Relaxed structures: Im-3m Cr(111) on R-3m Sb2Te3(0001)

1 cell of Cr(111) on 1 of Sb2Te3(0001), with [01-1] along [1-210]; the film is strained by +2.6% and +2.6% in the plane and −2.9% along its normal. The learned potential PET-MAD placed the film on the substrate, for up to three pairs of terminations. DFT then relaxed up to 6 Å on each side of the interface, with the rest of the substrate held and the rest of the film rigid, and the same atoms of each slab alone.

The interface (Cr14Sb6Te9), relaxed in r2SCAN+rVV10:
29
Lattice="4.2821 0 0 -2.141 3.7084 0 0 0 53.76" pbc="T T F"
Te 0.005 0 6.866
Sb 2.145 1.239 8.557
Te 0.002 2.474 10.53
Sb 0 0 12.497
Te 2.141 1.236 14.198
Te 0 2.472 17.227
Sb 0 0 18.928
Te 2.141 1.236 20.902
Sb 0 2.472 22.876
Te 0 0 24.577
Te 2.141 1.236 27.606
Sb 0 2.472 29.307
Te -2.138 3.706 31.236
Sb 2.139 1.237 33.133
Te -0.021 2.483 35.149
Cr 2.116 1.249 36.301
Cr 4.26 0.011 37.164
Cr -0.021 2.483 37.99
Cr 2.121 1.246 38.82
Cr 4.262 0.01 39.66
Cr -0.02 2.482 40.497
Cr 2.122 1.245 41.34
Cr 4.265 0.008 42.198
Cr -0.017 2.48 43.026
Cr 2.124 1.244 43.853
Cr 4.265 0.008 44.68
Cr -0.017 2.48 45.508
Cr 2.124 1.244 46.335
Cr 4.265 0.008 47.162

The strained slab of Im-3m Cr(111) alone (Cr14), relaxed in r2SCAN+rVV10:
14
Lattice="4.2821 0 0 -2.141 3.7084 0 0 0 24" pbc="T T F"
Cr 2.13 1.243 6.563
Cr 4.264 0.011 7.452
Cr -0.018 2.483 8.16
Cr 2.121 1.248 9.058
Cr 4.264 0.011 9.898
Cr -0.018 2.483 10.715
Cr 2.124 1.247 11.57
Cr 4.267 0.009 12.414
Cr -0.015 2.482 13.241
Cr 2.126 1.246 14.068
Cr 4.267 0.009 14.896
Cr -0.015 2.482 15.723
Cr 2.126 1.246 16.55
Cr 4.267 0.009 17.378
